Relaxed structures: P63/mmc Ti2AlC(0001) on R-3m Ti5Al2C3(0001)

1 cell of Ti2AlC(0001) on 1 of Ti5Al2C3(0001), with [1-210] along [1-210]; the film is strained by +0.3% and +0.3% in the plane and −0.1% along its normal. The learned potential PET-MAD placed the film on the substrate, for up to three pairs of terminations. DFT then relaxed up to 6 Å on each side of the interface, with the rest of the substrate held and the rest of the film rigid, and the same atoms of each slab alone.

The interface (4 Al, 5 C and 9 Ti atoms), relaxed in r2SCAN+rVV10:
18
Lattice="3.061 0 0 -1.5305 2.6509 0 0 0 40.96" pbc="T T F"
Ti -0.001 1.768 6.802
C 0 0 7.847
Ti 1.529 0.885 9.166
C 0.001 1.767 10.446
Ti 0 0 11.521
Al 1.53 0.884 13.804
Ti 1.526 2.649 16.061
C -0.004 1.764 17.203
Ti 1.526 0.88 18.343
Al 1.519 2.648 20.609
Ti 1.524 0.875 22.876
C -0.007 1.759 24.017
Ti 1.523 2.643 25.16
Al 1.527 0.872 27.433
Ti 1.528 2.64 29.679
C -0.002 1.756 30.823
Ti 1.528 0.873 31.984
Al 1.531 2.643 34.213

The slab of R-3m Ti5Al2C3(0001) alone (2 Al, 3 C and 5 Ti atoms), relaxed in r2SCAN+rVV10:
10
Lattice="3.061 0 0 -1.5305 2.6509 0 0 0 26.88" pbc="T T F"
Ti -0.001 1.768 6.553
C 0 0 7.599
Ti 1.529 0.885 8.917
C 0.001 1.767 10.197
Ti 0 0 11.272
Al 1.53 0.884 13.556
Ti 3.058 0 15.826
C -0.002 1.767 16.959
Ti 1.528 0.883 18.119
Al 3.055 0.002 20.333

The strained slab of P63/mmc Ti2AlC(0001) alone (2 Al, 2 C and 4 Ti atoms), relaxed in r2SCAN+rVV10:
8
Lattice="3.061 0 0 -1.5305 2.6509 0 0 0 25.6" pbc="T T F"
Ti 1.512 0.876 7.135
C -0.017 1.758 8.252
Ti 1.513 2.643 9.421
Al 1.517 0.873 11.683
Ti 1.518 2.641 13.93
C -0.012 1.757 15.073
Ti 1.518 0.874 16.234
Al 1.521 2.644 18.464

The interface (4 Al, 5 C and 9 Ti atoms), relaxed in r2SCAN+rVV10:
18
Lattice="3.061 0 0 -1.5305 2.6509 0 0 0 40.96" pbc="T T F"
Al 1.536 0.882 6.632
Ti -1.53 2.65 8.862
C 0.001 1.766 10.023
Ti 1.531 0.883 11.166
Al 0 0 13.415
Ti 1.53 0.884 15.698
C 0.001 1.76 16.774
Ti 1.531 2.636 18.069
C 1.531 0.861 19.354
Ti 0 1.739 20.448
Ti 1.523 2.602 23.016
C 1.52 0.833 24.19
Ti -0.011 1.714 25.322
Al 1.525 2.584 27.606
Ti -0.005 1.701 29.853
C 1.526 0.818 30.997
Ti 1.525 2.585 32.157
Al -0.001 1.704 34.387

The slab of R-3m Ti5Al2C3(0001) alone (2 Al, 3 C and 5 Ti atoms), relaxed in r2SCAN+rVV10:
10
Lattice="3.061 0 0 -1.5305 2.6509 0 0 0 26.88" pbc="T T F"
Al 1.536 0.882 6.551
Ti -1.53 2.65 8.781
C 0.001 1.766 9.942
Ti 1.531 0.883 11.085
Al 0 0 13.334
Ti 1.53 0.884 15.617
C 0.001 1.767 16.692
Ti 0 0 17.975
C 1.53 0.884 19.299
Ti 0.003 1.766 20.327

The interface (4 Al, 5 C and 9 Ti atoms), relaxed in r2SCAN+rVV10:
18
Lattice="3.061 0 0 -1.5305 2.6509 0 0 0 40.96" pbc="T T F"
Al 1.536 0.882 6.782
Ti -1.53 2.65 9.012
C 0.001 1.766 10.173
Ti 1.531 0.883 11.316
Al 0 0 13.565
Ti 1.53 0.884 15.848
C 0.001 1.767 16.923
Ti 1.53 2.65 18.213
C 1.529 0.883 19.501
Ti -0.002 1.767 20.576
Al -1.528 2.646 22.853
Ti 0.001 1.762 25.119
C 1.531 0.879 26.261
Ti 1.53 2.646 27.405
Al -0.002 1.763 29.678
Ti 1.532 2.647 31.934
C 1.532 0.879 33.08
Ti 0 1.762 34.225

The strained slab of P63/mmc Ti2AlC(0001) alone (2 Al, 2 C and 4 Ti atoms), relaxed in r2SCAN+rVV10:
8
Lattice="3.061 0 0 -1.5305 2.6509 0 0 0 25.6" pbc="T T F"
Al -1.522 2.639 7.134
Ti 0.004 1.758 9.35
C 1.534 0.875 10.51
Ti 1.534 2.642 11.641
Al 0.002 1.759 13.917
Ti -1.526 2.644 16.173
C 1.536 0.876 17.319
Ti 0.004 1.759 18.464
